Relaxed surfaces of InSbSe (Pnma)

Miller indices refer to the conventional cell with roughly a = 17.5 Å, b = 4.1 Å, c = 5.0 Å. A slab's termination, or an adsorbate's site, needn't be the most stable one. Unless it was free, the lattice is the bulk crystal's, which may come from another functional.

A (100) slab (4 In, 4 Sb and 4 Se atoms), relaxed in r2SCAN+rVV10:
12
Lattice="4.1947 0 0 0 5.0204 0 0 0 28.7883" pbc="T T F"
Se 3.146 4.928 6.603
In 1.049 3.843 7.607
Sb 1.049 1.716 9.453
Sb 3.146 3.167 10.788
In 3.146 1.538 13.07
Se 1.049 4.903 13.205
Se 3.146 2.393 15.583
In 1.049 4.048 15.718
Sb 1.049 0.656 18
Sb 3.146 4.226 19.335
In 3.146 1.333 21.182
Se 1.049 2.418 22.185
